Relaxed structures: Fm-3m Al(100) on P42/mnm V8N(110)

18 cells of Al(100) on 4 of V8N(110), with [05-3] along [001]; the film is strained by +2.1% and −0.3% in the plane and −0.8% along its normal. The learned potential PET-MAD placed the film on the substrate, for up to three pairs of terminations. DFT then relaxed up to 6 Å on each side of the interface, with the rest of the substrate held and the rest of the film rigid, and the same atoms of each slab alone.

The interface (Al108N16V128), relaxed in r2SCAN+rVV10:
252
Lattice="-11.8153 0 0 -2.9538 -12.2649 0 0 0 38.4" pbc="T T F"
V -11.813 -6.14 7.526
V -8.859 -6.14 7.526
V -5.905 -6.14 7.526
V -2.951 -6.14 7.526
N -8.87 -0.001 8.485
N -5.916 -0.001 8.485
N -2.962 -0.001 8.485
N -0.008 -0.001 8.485
V -13.29 -8.097 8.646
V -10.337 -8.097 8.646
V -7.383 -8.097 8.646
V -4.429 -8.097 8.646
V -10.338 -4.168 8.644
V -7.384 -4.168 8.644
V -4.43 -4.168 8.644
V -1.476 -4.168 8.644
N -10.338 -6.132 8.736
N -7.384 -6.132 8.736
N -4.43 -6.132 8.736
N -1.476 -6.132 8.736
V -13.3 -10.961 8.833
V -10.346 -10.961 8.833
V -7.392 -10.961 8.833
V -4.438 -10.961 8.833
V -10.344 -1.307 8.83
V -7.39 -1.307 8.83
V -4.436 -1.307 8.83
V -1.482 -1.307 8.83
V -11.814 -6.129 10.096
V -8.86 -6.129 10.096
V -5.907 -6.129 10.096
V -2.953 -6.129 10.096
V -11.816 -9.253 10.245
V -8.862 -9.253 10.245
V -5.908 -9.253 10.245
V -2.955 -9.253 10.245
V -11.816 -3.016 10.244
V -8.862 -3.016 10.244
V -5.909 -3.016 10.244
V -2.955 -3.016 10.244
V -11.815 -0.003 10.536
V -8.861 -0.003 10.536
V -5.907 -0.003 10.536
V -2.953 -0.003 10.536
V -13.291 -7.716 11.655
V -10.337 -7.716 11.655
V -7.384 -7.716 11.655
V -4.43 -7.716 11.655
V -10.338 -4.548 11.658
V -7.384 -4.548 11.658
V -4.43 -4.548 11.658
V -1.476 -4.548 11.658
V -13.292 -10.693 11.801
V -10.338 -10.693 11.801
V -7.384 -10.693 11.801
V -4.43 -10.693 11.801
V -10.338 -1.574 11.802
V -7.384 -1.574 11.802
V -4.43 -1.574 11.802
V -1.476 -1.574 11.802
V -11.815 -6.132 12.86
V -8.861 -6.132 12.86
V -5.908 -6.132 12.86
V -2.954 -6.132 12.86
V -11.815 -9.124 13.201
V -8.861 -9.124 13.201
V -5.908 -9.124 13.201
V -2.954 -9.124 13.201
V -11.815 -3.141 13.201
V -8.861 -3.141 13.201
V -5.908 -3.141 13.201
V -2.954 -3.141 13.201
V -8.861 0 13.403
V -5.908 0 13.403
V -2.954 0 13.403
V 0 0 13.403
N -10.339 -12.261 14.793
V -13.288 -10.358 14.778
V -10.343 -10.35 14.788
V -7.393 -10.353 14.769
V -4.428 -10.361 14.76
V -13.296 -7.529 14.785
V -10.343 -7.525 14.79
V -7.393 -7.521 14.78
V -4.436 -7.524 14.774
N -11.821 -6.138 14.771
N -8.87 -6.13 14.765
N -5.914 -6.131 14.758
N -2.958 -6.135 14.761
V -10.351 -4.743 14.789
V -7.394 -4.737 14.785
V -4.436 -4.741 14.781
V -1.481 -4.748 14.786
V -10.337 -1.917 14.783
V -7.386 -1.908 14.779
V -4.437 -1.913 14.77
V -1.476 -1.922 14.776
N -10.336 -0.006 14.791
N -4.436 -0.001 14.783
N -1.474 -0.01 14.78
V -8.861 -12.257 16.186
V -11.815 -0.017 16.177
V -8.859 -0.002 16.188
V -2.954 -0.007 16.159
V -5.92 -9.153 16.321
V -2.954 -9.162 16.34
V -2.956 -3.123 16.347
V -11.82 -9.151 16.376
V -8.88 -9.145 16.363
V -11.816 -3.131 16.366
V -8.868 -3.117 16.365
V -5.916 -3.108 16.354
V -5.918 -6.121 16.649
V -11.835 -6.145 16.672
V -8.875 -6.133 16.661
V -2.97 -6.146 16.656
V -4.425 -10.71 17.733
V -13.286 -10.706 17.786
V -10.334 -10.681 17.819
V -7.398 -10.688 17.76
V -10.339 -1.594 17.798
V -7.378 -1.561 17.792
V -4.43 -1.562 17.763
V -1.462 -1.591 17.771
V -13.32 -7.771 17.917
V -4.442 -7.758 17.857
V -10.374 -7.749 17.944
V -7.403 -7.738 17.88
V -10.366 -4.534 17.938
V -7.367 -4.506 17.91
V -4.43 -4.515 17.896
V -1.504 -4.543 17.909
V -5.899 -12.259 18.91
V -14.753 -12.262 18.975
V -11.807 -12.258 18.97
V -8.832 -12.262 18.999
V -5.927 -9.17 19.114
V -2.974 -9.222 19.197
V -8.86 -3.121 19.229
V -2.932 -3.115 19.196
V -5.832 -3.038 19.242
V -11.841 -9.154 19.314
V -8.886 -9.107 19.302
Al -8.847 -6.148 19.313
Al -5.85 -6.142 19.335
V -11.865 -3.188 19.327
Al -3.024 -6.167 19.36
Al -11.912 -6.139 19.375
Al -1.451 -1.42 20.64
Al -4.463 -10.861 20.656
Al -10.325 -10.83 20.741
Al -7.34 -10.769 20.667
Al -10.304 -1.461 20.666
Al -7.386 -1.403 20.675
Al -13.296 -10.881 20.75
Al -7.331 -4.497 20.819
Al -4.3 -1.369 20.751
Al -4.521 -7.983 20.944
Al -7.367 -7.693 20.887
Al -10.287 -4.615 20.889
Al -13.468 -7.84 20.977
Al -10.431 -7.634 20.991
Al -4.422 -4.407 21.005
Al -1.636 -4.59 21.051
Al -11.735 -3.069 22.494
Al -8.757 -2.931 22.545
Al -5.862 -2.583 22.591
Al -11.933 -9.393 22.736
Al -8.938 -9.106 22.676
Al -3.574 -6.285 22.69
Al -8.579 -11.98 22.754
Al -3.085 -9.814 22.812
Al -11.53 -0.318 22.798
Al -8.575 -0.027 22.82
Al -5.845 -10.836 23.013
Al -12.603 -6.449 23.019
Al -9.815 -6.013 23.086
Al -2.43 -1.369 23.052
Al -6.227 -8.038 23.165
Al -7.019 -5.369 23.181
Al -13.104 -11.116 24.847
Al -10.293 -10.509 24.777
Al -13.724 -8.379 24.849
Al -7.543 -9.815 24.936
Al -10.943 -7.772 24.887
Al -11.582 -4.935 24.937
Al -3.288 -2.998 24.936
Al -12.31 -2.252 24.949
Al -9.55 -1.597 24.859
Al -6.731 -0.972 24.884
Al -4.075 -11.801 24.957
Al -4.663 -9.108 24.983
Al -8.19 -7.107 24.959
Al -5.281 -6.353 24.986
Al -2.53 -5.67 25.011
Al -8.828 -4.293 24.98
Al -6.022 -3.652 25.008
Al -3.95 -0.246 24.986
Al -11.365 -12.164 26.91
Al -8.576 -11.483 26.91
Al -5.786 -10.802 26.91
Al -2.996 -10.12 26.91
Al -12.022 -9.439 26.91
Al -9.232 -8.757 26.91
Al -6.442 -8.076 26.91
Al -3.652 -7.395 26.91
Al -12.678 -6.713 26.91
Al -9.888 -6.032 26.91
Al -7.099 -5.351 26.91
Al -4.309 -4.669 26.91
Al -1.519 -3.988 26.91
Al -10.545 -3.306 26.91
Al -7.755 -2.625 26.91
Al -4.965 -1.944 26.91
Al -2.176 -1.262 26.91
Al -11.201 -0.581 26.91
Al -4.063 -11.825 28.909
Al -13.089 -11.144 28.909
Al -10.299 -10.463 28.909
Al -7.509 -9.781 28.909
Al -4.72 -9.1 28.909
Al -13.745 -8.418 28.909
Al -10.955 -7.737 28.909
Al -8.166 -7.056 28.909
Al -5.376 -6.374 28.909
Al -2.586 -5.693 28.909
Al -11.612 -5.011 28.909
Al -8.822 -4.33 28.909
Al -6.032 -3.649 28.909
Al -3.243 -2.967 28.909
Al -12.268 -2.286 28.909
Al -9.478 -1.605 28.909
Al -6.689 -0.923 28.909
Al -3.899 -0.242 28.909
Al -11.366 -12.166 30.924
Al -8.576 -11.485 30.924
Al -5.786 -10.803 30.924
Al -2.996 -10.122 30.924
Al -12.022 -9.441 30.924
Al -9.232 -8.759 30.924
Al -6.443 -8.078 30.924
Al -3.653 -7.397 30.924
Al -12.678 -6.715 30.924
Al -9.889 -6.034 30.924
Al -7.099 -5.352 30.924
Al -4.309 -4.671 30.924
Al -1.519 -3.99 30.924
Al -10.545 -3.308 30.924
Al -7.755 -2.627 30.924
Al -4.965 -1.946 30.924
Al -2.176 -1.264 30.924
Al -11.201 -0.583 30.924

The strained slab of Fm-3m Al(100) alone (Al108), relaxed in r2SCAN+rVV10:
108
Lattice="-11.8153 0 0 -2.9538 -12.2649 0 0 0 23.04" pbc="T T F"
Al -4.114 -11.872 6.541
Al -13.14 -11.191 6.541
Al -10.35 -10.509 6.541
Al -7.561 -9.828 6.541
Al -4.771 -9.146 6.541
Al -13.796 -8.465 6.541
Al -11.007 -7.784 6.541
Al -8.217 -7.102 6.541
Al -5.427 -6.421 6.541
Al -2.638 -5.739 6.541
Al -11.663 -5.058 6.541
Al -8.873 -4.377 6.541
Al -6.084 -3.695 6.541
Al -3.294 -3.014 6.541
Al -12.319 -2.333 6.541
Al -9.53 -1.651 6.541
Al -6.74 -0.97 6.541
Al -3.95 -0.288 6.541
Al -11.417 -12.212 8.56
Al -8.627 -11.531 8.56
Al -5.837 -10.85 8.56
Al -3.047 -10.168 8.56
Al -12.073 -9.487 8.56
Al -9.283 -8.805 8.56
Al -6.494 -8.124 8.56
Al -3.704 -7.443 8.56
Al -12.729 -6.761 8.56
Al -9.94 -6.08 8.56
Al -7.15 -5.399 8.56
Al -4.36 -4.717 8.56
Al -1.571 -4.036 8.56
Al -10.596 -3.354 8.56
Al -7.807 -2.673 8.56
Al -5.017 -1.992 8.56
Al -2.227 -1.31 8.56
Al -11.253 -0.629 8.56
Al -4.114 -11.871 10.538
Al -13.14 -11.19 10.538
Al -10.35 -10.508 10.538
Al -7.56 -9.827 10.538
Al -4.77 -9.146 10.538
Al -13.796 -8.464 10.538
Al -11.006 -7.783 10.538
Al -8.216 -7.101 10.538
Al -5.427 -6.42 10.538
Al -2.637 -5.739 10.538
Al -11.663 -5.057 10.538
Al -8.873 -4.376 10.538
Al -6.083 -3.695 10.538
Al -3.293 -3.013 10.538
Al -12.319 -2.332 10.538
Al -9.529 -1.651 10.538
Al -6.74 -0.969 10.538
Al -3.95 -0.288 10.538
Al -11.416 -12.211 12.524
Al -8.627 -11.53 12.524
Al -5.837 -10.849 12.524
Al -3.047 -10.167 12.524
Al -12.073 -9.486 12.524
Al -9.283 -8.805 12.524
Al -6.493 -8.123 12.524
Al -3.704 -7.442 12.524
Al -12.729 -6.76 12.524
Al -9.94 -6.079 12.524
Al -7.15 -5.398 12.524
Al -4.36 -4.716 12.524
Al -1.57 -4.035 12.524
Al -10.596 -3.353 12.524
Al -7.806 -2.672 12.524
Al -5.016 -1.991 12.524
Al -2.227 -1.309 12.524
Al -11.252 -0.628 12.524
Al -4.114 -11.873 14.523
Al -13.14 -11.191 14.523
Al -10.35 -10.51 14.523
Al -7.56 -9.828 14.523
Al -4.771 -9.147 14.523
Al -13.796 -8.466 14.523
Al -11.007 -7.784 14.523
Al -8.217 -7.103 14.523
Al -5.427 -6.421 14.523
Al -2.637 -5.74 14.523
Al -11.663 -5.059 14.523
Al -8.873 -4.377 14.523
Al -6.083 -3.696 14.523
Al -3.294 -3.014 14.523
Al -12.319 -2.333 14.523
Al -9.53 -1.652 14.523
Al -6.74 -0.97 14.523
Al -3.95 -0.289 14.523
Al -11.417 -12.213 16.538
Al -8.627 -11.532 16.538
Al -5.837 -10.851 16.538
Al -3.047 -10.169 16.538
Al -12.073 -9.488 16.538
Al -9.283 -8.806 16.538
Al -6.494 -8.125 16.538
Al -3.704 -7.444 16.538
Al -12.729 -6.762 16.538
Al -9.94 -6.081 16.538
Al -7.15 -5.4 16.538
Al -4.36 -4.718 16.538
Al -1.57 -4.037 16.538
Al -10.596 -3.356 16.538
Al -7.806 -2.674 16.538
Al -5.017 -1.993 16.538
Al -2.227 -1.311 16.538
Al -11.252 -0.63 16.538

The interface (Al108N16V128), relaxed in r2SCAN+rVV10:
252
Lattice="-11.8153 0 0 -2.9538 -12.2649 0 0 0 35.84" pbc="T T F"
V -11.816 -9.448 6.54
V -8.862 -9.448 6.54
V -5.908 -9.448 6.54
V -2.954 -9.448 6.54
V -11.812 -2.829 6.537
V -8.858 -2.829 6.537
V -5.904 -2.829 6.537
V -2.95 -2.829 6.537
V -11.814 -0.006 6.61
V -8.86 -0.006 6.61
V -5.906 -0.006 6.61
V -2.953 -0.006 6.61
V -13.292 -7.793 7.734
V -10.338 -7.793 7.734
V -7.384 -7.793 7.734
V -4.431 -7.793 7.734
V -10.336 -4.476 7.731
V -7.382 -4.476 7.731
V -4.428 -4.476 7.731
V -1.474 -4.476 7.731
V -13.289 -10.746 7.957
V -10.336 -10.746 7.957
V -7.382 -10.746 7.957
V -4.428 -10.746 7.957
V -10.335 -1.526 7.955
V -7.382 -1.526 7.955
V -4.428 -1.526 7.955
V -1.474 -1.526 7.955
V -11.816 -6.133 8.915
V -8.862 -6.133 8.915
V -5.908 -6.133 8.915
V -2.954 -6.133 8.915
V -11.814 -9.121 9.31
V -8.86 -9.121 9.31
V -5.906 -9.121 9.31
V -2.952 -9.121 9.31
V -11.813 -3.144 9.308
V -8.86 -3.144 9.308
V -5.906 -3.144 9.308
V -2.952 -3.144 9.308
V -8.861 -0.002 9.505
V -5.907 -0.002 9.505
V -2.953 -0.002 9.505
V 0 -0.002 9.505
V -13.292 -10.344 10.9
V -10.338 -10.344 10.9
V -7.384 -10.344 10.9
V -4.43 -10.344 10.9
V -13.295 -7.507 10.855
V -10.341 -7.507 10.855
V -7.387 -7.507 10.855
V -4.433 -7.507 10.855
N -11.818 -6.131 10.851
N -8.864 -6.131 10.851
N -5.91 -6.131 10.851
N -2.956 -6.131 10.851
V -10.339 -4.755 10.856
V -7.385 -4.755 10.856
V -4.432 -4.755 10.856
V -1.478 -4.755 10.856
V -10.338 -1.921 10.899
V -7.384 -1.921 10.899
V -4.43 -1.921 10.899
V -1.476 -1.921 10.899
N -10.338 -0.001 10.896
N -7.384 -0.001 10.896
N -4.43 -0.001 10.896
N -1.476 -0.001 10.896
V -8.861 0 12.249
V -5.908 0 12.249
V -2.954 0 12.249
V 0 0 12.249
V -11.815 -9.124 12.45
V -8.861 -9.124 12.45
V -5.908 -9.124 12.45
V -2.954 -9.124 12.45
V -11.815 -3.141 12.45
V -8.861 -3.141 12.45
V -5.908 -3.141 12.45
V -2.954 -3.141 12.45
V -11.818 -6.133 12.768
V -8.863 -6.132 12.768
V -5.908 -6.131 12.768
V -2.955 -6.132 12.774
V -13.292 -10.661 13.866
V -10.341 -10.661 13.865
V -7.388 -10.661 13.856
V -4.427 -10.664 13.861
V -10.337 -1.604 13.855
V -7.384 -1.604 13.864
V -4.433 -1.604 13.865
V -1.483 -1.601 13.86
V -13.292 -7.716 13.997
V -10.336 -7.714 13.991
V -7.382 -7.735 13.997
V -4.433 -7.734 14.004
V -7.39 -4.551 13.991
V -10.344 -4.53 13.997
V -4.434 -4.55 13.997
V -1.478 -4.531 14.004
V -8.864 -12.259 15.007
V -5.911 -12.258 14.999
V -8.863 -0.007 15.007
V -0.001 -0.008 14.999
V -5.898 -9.257 15.408
V -11.816 -9.227 15.423
V -8.896 -9.243 15.409
V -2.912 -9.248 15.417
V -11.829 -3.008 15.406
V -8.831 -3.022 15.408
V -5.91 -3.039 15.422
V -2.999 -3.018 15.417
V -8.864 -6.133 15.548
V -5.907 -6.162 15.569
V -11.821 -6.103 15.569
V -2.956 -6.132 15.562
N -5.916 -12.252 16.933
V -13.276 -10.975 16.887
V -10.345 -10.955 16.892
V -4.417 -10.956 16.925
V -7.391 -10.939 16.918
N -7.384 -6.181 16.913
N -4.45 -6.187 16.915
N -10.343 -6.082 16.913
N -1.463 -6.077 16.914
V -10.337 -1.327 16.919
V -7.383 -1.312 16.893
V -4.452 -1.291 16.887
V -1.495 -1.31 16.926
N -11.812 -0.014 16.933
N -8.872 -12.259 16.955
V -7.432 -8.103 16.964
V -4.363 -8.118 17.007
V -10.409 -7.996 17.038
V -7.316 -4.267 17.038
V -10.298 -4.16 16.962
V -1.55 -4.146 17.007
N -8.855 -0.008 16.955
V -13.203 -8.005 17.054
V -4.524 -4.26 17.055
V -8.864 -6.127 18.238
V -2.956 -6.134 18.22
V -5.934 -6.493 18.298
V -11.794 -5.771 18.297
Al -2.805 -9.622 18.642
Al -8.93 -9.513 18.611
Al -5.957 -9.438 18.63
Al -11.771 -2.827 18.631
Al -8.799 -2.756 18.612
Al -3.107 -2.642 18.645
Al -11.758 -9.6 18.726
Al -5.969 -2.665 18.729
Al -5.9 -12.178 18.945
Al -11.827 -0.086 18.945
Al -8.839 -12.198 18.989
Al -8.888 -0.068 18.989
Al -13.142 -7.499 19.712
Al -4.584 -4.768 19.713
Al -4.194 -7.785 19.779
Al -10.327 -7.413 19.785
Al -7.399 -4.852 19.788
Al -1.719 -4.482 19.779
Al -7.636 -7.698 20.018
Al -10.094 -4.566 20.022
Al -10.711 -10.958 21.176
Al -8.015 -10.177 21.206
Al -9.71 -2.088 21.207
Al -7.013 -1.308 21.177
Al -13.483 -11.671 21.302
Al -4.242 -0.595 21.302
Al -5.268 -9.636 21.354
Al -0.642 -2.631 21.355
Al -1.478 -0.001 21.356
Al -2.46 -9.065 21.465
Al -5.775 -6.565 21.464
Al -2.955 -6.134 21.483
Al -11.953 -5.702 21.465
Al -3.45 -3.201 21.466
Al -11.554 -8.446 21.665
Al -6.17 -3.821 21.666
Al -6.906 -8.449 23.215
Al -10.818 -3.818 23.215
Al -8.974 -11.916 23.287
Al -6.223 -11.226 23.343
Al -9.575 -9.254 23.336
Al -4.086 -7.878 23.323
Al -10.199 -6.551 23.308
Al -7.525 -5.716 23.308
Al -1.823 -4.389 23.323
Al -8.15 -3.012 23.336
Al -11.501 -1.041 23.343
Al -8.751 -0.349 23.287
Al -3.426 -10.63 23.369
Al -12.458 -10.019 23.435
Al -13.121 -7.195 23.432
Al -4.604 -5.072 23.432
Al -5.266 -2.247 23.436
Al -2.483 -1.636 23.37
Al -13.457 -11.584 25.32
Al -10.667 -10.903 25.32
Al -7.878 -10.222 25.32
Al -5.088 -9.54 25.32
Al -2.298 -8.859 25.32
Al -11.324 -8.177 25.32
Al -8.534 -7.496 25.32
Al -5.744 -6.815 25.32
Al -2.955 -6.133 25.32
Al -11.98 -5.452 25.32
Al -9.19 -4.771 25.32
Al -6.401 -4.089 25.32
Al -3.611 -3.408 25.32
Al -0.821 -2.726 25.32
Al -9.847 -2.045 25.32
Al -7.057 -1.364 25.32
Al -4.267 -0.682 25.32
Al -1.478 -0.001 25.32
Al -8.945 -11.927 27.318
Al -6.155 -11.245 27.318
Al -3.365 -10.564 27.318
Al -12.391 -9.883 27.318
Al -9.601 -9.201 27.318
Al -6.811 -8.52 27.318
Al -4.022 -7.838 27.318
Al -13.047 -7.157 27.318
Al -10.257 -6.476 27.318
Al -7.468 -5.794 27.318
Al -4.678 -5.113 27.318
Al -1.888 -4.431 27.318
Al -10.914 -3.75 27.318
Al -8.124 -3.069 27.318
Al -5.334 -2.387 27.318
Al -2.545 -1.706 27.318
Al -11.57 -1.025 27.318
Al -8.78 -0.343 27.318
Al -13.457 -11.586 29.334
Al -10.668 -10.905 29.334
Al -7.878 -10.223 29.334
Al -5.088 -9.542 29.334
Al -2.298 -8.861 29.334
Al -11.324 -8.179 29.334
Al -8.534 -7.498 29.334
Al -5.745 -6.817 29.334
Al -2.955 -6.135 29.334
Al -11.98 -5.454 29.334
Al -9.191 -4.772 29.334
Al -6.401 -4.091 29.334
Al -3.611 -3.41 29.334
Al -0.822 -2.728 29.334
Al -9.847 -2.047 29.334
Al -7.057 -1.365 29.334
Al -4.268 -0.684 29.334
Al -1.478 -0.003 29.334

The interface (Al108N16V128), relaxed in r2SCAN+rVV10:
252
Lattice="-11.8153 0 0 -2.9538 -12.2649 0 0 0 38.4" pbc="T T F"
V -8.866 -0.007 7.506
V -5.912 -0.007 7.506
V -2.958 -0.007 7.506
V -0.004 -0.007 7.506
V -13.295 -7.876 8.644
V -10.341 -7.876 8.644
V -7.387 -7.876 8.644
V -4.434 -7.876 8.644
V -10.339 -4.399 8.646
V -7.385 -4.399 8.646
V -4.431 -4.399 8.646
V -1.477 -4.399 8.646
V -13.292 -10.75 8.675
V -10.338 -10.75 8.675
V -7.384 -10.75 8.675
V -4.43 -10.75 8.675
V -10.34 -1.517 8.675
V -7.386 -1.517 8.675
V -4.432 -1.517 8.675
V -1.478 -1.517 8.675
V -11.817 -6.137 9.679
V -8.863 -6.137 9.679
V -5.91 -6.137 9.679
V -2.956 -6.137 9.679
V -11.814 -9.134 10.071
V -8.86 -9.134 10.071
V -5.907 -9.134 10.071
V -2.953 -9.134 10.071
V -11.815 -3.135 10.07
V -8.861 -3.135 10.07
V -5.908 -3.135 10.07
V -2.954 -3.135 10.07
V -11.817 -12.262 10.267
V -8.863 -12.262 10.267
V -5.909 -12.262 10.267
V -2.956 -12.262 10.267
V -13.293 -10.357 11.634
V -10.339 -10.357 11.634
V -7.385 -10.357 11.634
V -4.431 -10.357 11.634
V -13.294 -7.511 11.588
V -10.341 -7.511 11.588
V -7.387 -7.511 11.588
V -4.433 -7.511 11.588
N -11.818 -6.131 11.599
N -8.864 -6.131 11.599
N -5.91 -6.131 11.599
N -2.956 -6.131 11.599
V -10.339 -4.752 11.586
V -7.385 -4.752 11.586
V -4.431 -4.752 11.586
V -1.478 -4.752 11.586
V -10.339 -1.911 11.634
V -7.385 -1.911 11.634
V -4.431 -1.911 11.634
V -1.477 -1.911 11.634
N -10.339 -0.002 11.677
N -7.386 -0.002 11.677
N -4.432 -0.002 11.677
N -1.478 -0.002 11.677
V -8.863 -0.001 13.043
V -5.909 -0.001 13.043
V -2.955 -0.001 13.043
V -0.002 -0.001 13.043
V -11.815 -9.124 13.191
V -8.861 -9.124 13.191
V -5.908 -9.124 13.191
V -2.954 -9.124 13.191
V -11.815 -3.141 13.191
V -8.861 -3.141 13.191
V -5.908 -3.141 13.191
V -2.954 -3.141 13.191
V -11.815 -6.132 13.533
V -8.861 -6.132 13.533
V -5.908 -6.132 13.533
V -2.954 -6.132 13.533
V -13.284 -10.673 14.613
V -10.333 -10.678 14.626
V -7.392 -10.681 14.634
V -4.436 -10.675 14.618
V -10.348 -1.591 14.613
V -7.38 -1.589 14.618
V -4.424 -1.584 14.635
V -1.483 -1.587 14.626
V -13.288 -7.722 14.73
V -10.332 -7.729 14.743
V -7.383 -7.726 14.729
V -4.427 -7.72 14.718
V -10.344 -4.542 14.729
V -7.389 -4.545 14.717
V -4.433 -4.539 14.729
V -1.484 -4.536 14.743
V -5.917 -12.254 15.829
V -2.967 -12.252 15.807
V -8.85 -0.012 15.807
V -5.899 -0.011 15.829
V -5.91 -9.271 16.148
V -2.932 -9.267 16.137
V -8.885 -2.997 16.136
V -5.907 -2.994 16.148
V -11.785 -9.28 16.17
V -8.854 -9.277 16.177
V -11.848 -2.984 16.171
V -2.963 -2.988 16.178
V -11.818 -6.132 16.332
V -8.867 -6.134 16.328
V -5.909 -6.132 16.335
V -2.952 -6.131 16.329
N -2.985 -12.224 17.73
V -13.269 -10.886 17.66
V -10.289 -10.95 17.731
V -7.412 -10.933 17.747
V -4.49 -10.886 17.691
V -13.236 -8.074 17.737
V -7.389 -8.053 17.723
V -4.418 -8.061 17.691
N -10.337 -6.131 17.678
N -7.384 -6.13 17.692
N -4.435 -6.135 17.694
N -1.482 -6.132 17.679
V -10.399 -4.19 17.736
V -7.4 -4.204 17.689
V -4.43 -4.212 17.723
V -10.363 -1.378 17.662
V -7.326 -1.378 17.691
V -4.404 -1.331 17.749
V -1.527 -1.314 17.732
N -8.831 -0.04 17.73
N -5.938 -12.233 17.82
V -10.306 -8.072 17.79
V -1.513 -4.191 17.791
N -5.878 -0.032 17.82
V -2.952 -6.211 19.002
V -11.817 -6.131 18.988
V -8.867 -6.052 19
V -5.91 -6.133 19.03
V -2.92 -9.189 19.158
V -5.92 -9.098 19.249
V -8.896 -3.077 19.156
V -11.533 -9.405 19.321
V -5.9 -3.168 19.251
V -12.1 -2.857 19.322
V -8.688 -9.283 19.394
V -3.134 -2.983 19.396
Al -11.9 -12.249 19.629
Al -11.732 -0.011 19.63
Al -9.711 -11.265 20.732
Al -7.01 -10.958 20.679
Al -13.172 -7.604 20.661
Al -10.231 -7.564 20.706
Al -10.462 -4.658 20.66
Al -1.587 -4.697 20.707
Al -4.81 -1.308 20.681
Al -2.107 -1 20.728
Al -4.357 -10.46 20.826
Al -7.338 -7.499 20.792
Al -4.345 -7.538 20.793
Al -4.483 -4.769 20.795
Al -7.475 -4.731 20.793
Al -7.462 -1.806 20.825
Al -13.29 -10.327 20.935
Al -10.339 -1.934 20.931
Al -8.281 -9.499 22.631
Al -3.534 -2.775 22.628
Al -11.065 -10.18 22.82
Al -0.746 -2.105 22.804
Al -5.422 -8.956 22.88
Al -8.793 -6.701 22.947
Al -5.909 -6.139 22.877
Al -3.022 -5.58 22.943
Al -6.392 -3.321 22.877
Al -2.563 -8.312 22.983
Al -11.598 -7.489 23.024
Al -12.031 -4.796 23.024
Al -9.253 -3.97 22.985
Al -4.429 -0.004 23.027
Al -4.627 -11.73 23.077
Al -7.183 -0.55 23.08
Al -13.728 -10.992 23.308
Al -9.899 -1.291 23.309
Al -9.081 -11.2 24.95
Al -9.75 -8.539 24.87
Al -7.01 -7.853 24.879
Al -4.232 -7.165 24.933
Al -7.581 -5.115 24.934
Al -4.803 -4.428 24.878
Al -2.064 -3.742 24.867
Al -2.732 -1.081 24.948
Al -11.819 -11.867 25.034
Al -6.355 -10.56 24.954
Al -3.613 -9.863 25.005
Al -12.551 -9.181 24.994
Al -13.237 -6.483 24.999
Al -10.393 -5.798 25
Al -11.081 -3.1 24.992
Al -8.2 -2.418 25.005
Al -5.457 -1.721 24.953
Al -11.81 -0.415 25.032
Al -4.594 -11.591 26.934
Al -13.62 -10.91 26.934
Al -10.83 -10.229 26.934
Al -8.04 -9.547 26.934
Al -5.25 -8.866 26.934
Al -2.461 -8.184 26.934
Al -11.486 -7.503 26.934
Al -8.697 -6.822 26.934
Al -5.907 -6.14 26.934
Al -3.117 -5.459 26.934
Al -12.143 -4.778 26.934
Al -9.353 -4.096 26.934
Al -6.563 -3.415 26.934
Al -3.773 -2.733 26.934
Al -0.984 -2.052 26.934
Al -10.009 -1.371 26.934
Al -7.22 -0.689 26.934
Al -4.43 -0.008 26.934
Al -11.897 -11.934 28.933
Al -9.107 -11.252 28.933
Al -6.317 -10.571 28.933
Al -3.528 -9.89 28.933
Al -12.553 -9.208 28.933
Al -9.764 -8.527 28.933
Al -6.974 -7.846 28.933
Al -4.184 -7.164 28.933
Al -13.21 -6.483 28.933
Al -10.42 -5.801 28.933
Al -7.63 -5.12 28.933
Al -4.841 -4.439 28.933
Al -2.051 -3.757 28.933
Al -11.076 -3.076 28.933
Al -8.287 -2.394 28.933
Al -5.497 -1.713 28.933
Al -2.707 -1.032 28.933
Al -11.733 -0.35 28.933
Al -4.594 -11.593 30.949
Al -13.62 -10.912 30.949
Al -10.83 -10.231 30.949
Al -8.04 -9.549 30.949
Al -5.251 -8.868 30.949
Al -2.461 -8.186 30.949
Al -11.486 -7.505 30.949
Al -8.697 -6.824 30.949
Al -5.907 -6.142 30.949
Al -3.117 -5.461 30.949
Al -12.143 -4.779 30.949
Al -9.353 -4.098 30.949
Al -6.563 -3.417 30.949
Al -3.774 -2.735 30.949
Al -0.984 -2.054 30.949
Al -10.01 -1.373 30.949
Al -7.22 -0.691 30.949
Al -4.43 -0.01 30.949
